Relaxed crystal structures

Sc5ZrN4 (Cm), relaxed in r2SCAN:
{"group": "Cm", "cell": {"a": 5.576, "b": 9.631, "c": 5.587, "beta": 109.6}, "sites": [["Zr", "2a", 0.26, 0, 0.76], ["Sc", "2a", 0.7275, 0, 0.2485], ["Sc", "4b", 0.2413, 0.3409, 0.7694], ["Sc", "4b", 0.7441, 0.3395, 0.2373], ["N", "2a", -0.0057, 0, 0.0046], ["N", "4b", -0.0065, 0.3338, 0.0053], ["N", "2a", 0.4915, 0, 0.5034]]}

Sc5ZrN4 (Cm), relaxed in PBEsol:
{"group": "Cm", "cell": {"a": 5.533, "b": 9.549, "c": 5.545, "beta": 109.63}, "sites": [["Zr", "2a", 0.26, 0, 0.76], ["Sc", "2a", 0.7291, 0, 0.2476], ["Sc", "4b", 0.2419, 0.3404, 0.7688], ["Sc", "4b", 0.7449, 0.3391, 0.2368], ["N", "2a", -0.0051, 0, 0.0039], ["N", "4b", -0.0061, 0.3341, 0.0041], ["N", "2a", 0.4929, 0, 0.5028]]}

Sc5ZrN4 (P-3m1), relaxed in r2SCAN:
{"group": "P-3m1", "cell": {"a": 3.225, "c": 15.857}, "sites": [["Zr", "1a", 0, 0, 0], ["Sc", "1b", 0, 0, 0.5], ["Sc", "2d", "1/3", "2/3", 0.8419], ["Sc", "2d", "1/3", "2/3", 0.344], ["N", "2d", "1/3", "2/3", 0.0863], ["N", "2d", "1/3", "2/3", 0.5847]]}
